PdAuAl2 (P-3m1)

PdAuAl2 was built from PdAuIn2 (P-3m1; itself a constructed crystal) by replacing In by Al.

Method
Structure relaxed by r2SCAN in the program VASP. Also run on that structure: the hybrid HSE06 (VASP) and RPA@r2SCAN (VASP). Relaxed separately: PBEsol (VASP).

Computing times, on virtual CPUs of a shared Intel Xeon server
Method | k-points | One run
r2SCAN (VASP) | 11×11×7 | 88 s on 1 CPU
PBEsol (VASP) | 11×11×7 | 29 s on 1 CPU
TM (VASP) | 11×11×7 | 1.7 min on 1 CPU
LAK (VASP) | 11×11×7 | 2 min on 1 CPU
HSE06 (VASP) | 10×10×6 | 5 min on 16 CPUs
HSE12s (VASP) | 10×10×6 | 5.8 min on 16 CPUs
RPA@r2SCAN (VASP) | n/a | 47 min on 16 CPUs
One run is the wall time to compute the 4-atom cell from scratch, at fixed geometry with those k-points, plus any analysis of its bands, orbitals and charges, which differs between methods. HSE06 (VASP) takes its exact exchange from every second k-point along each axis. HSE12s (VASP) takes its exact exchange from every second k-point along each axis. The RPA's time for a cell covers about twenty starts of its program, on the primitive cell and several k-meshes, which count as one run.

A machine-learned potential finds that this structure, once disturbed, distorts and gains at least 69 meV per atom. The RPA's numerical error is about 5 meV per atom in a crystal with a clear gap and 15 in one without, or at times three times that, so it doesn't resolve smaller differences. The Fermi velocity is from interpolated bands, which at times puts it 10 to 20% too low. HSE06 tends to make a metal's bands too wide and its moments too large, so a GGA is often nearer to measurement. The density of states is a broadened average over interpolated bands, and can be 20% or more from the value at the Fermi level itself.

Structure
{"space_group": "P-3m1 (No. 164)", "abc_angstrom": [3.829, 3.829, 5.484], "angles": [90, 90, 120], "sites": [["Pd", "1a", 0, 0, 0], ["Al", "2d", 0.3333, 0.6667, 0.2338], ["Au", "1b", 0, 0, 0.5]]}

Stability
At 0 K, r2SCAN finds it unstable against strain.

Properties
Property | r2SCAN | HSE06 | PBEsol | RPA@r2SCAN
Formation energy (eV/atom) | −0.504 | n/a | −0.509 | −0.488
Volume per atom (Å³) | 17.41 | n/a | 17.24 | n/a
Density of states at E_F (states/eV per atom) | 0.44 | 0.36 | 0.45 | n/a
Highest phonon at Γ (cm⁻¹) | n/a | n/a | 257 | n/a
Mean Fermi velocity (10⁵ m/s) | 8.4 | 10.9 | 8.2 | n/a

It has no band gap in r2SCAN. It has none in HSE06 or HSE12s either. TM in the program VASP disagrees on the formation energy, giving −0.345 eV/atom. LAK in the program VASP disagrees on the formation energy, giving −0.353 eV/atom.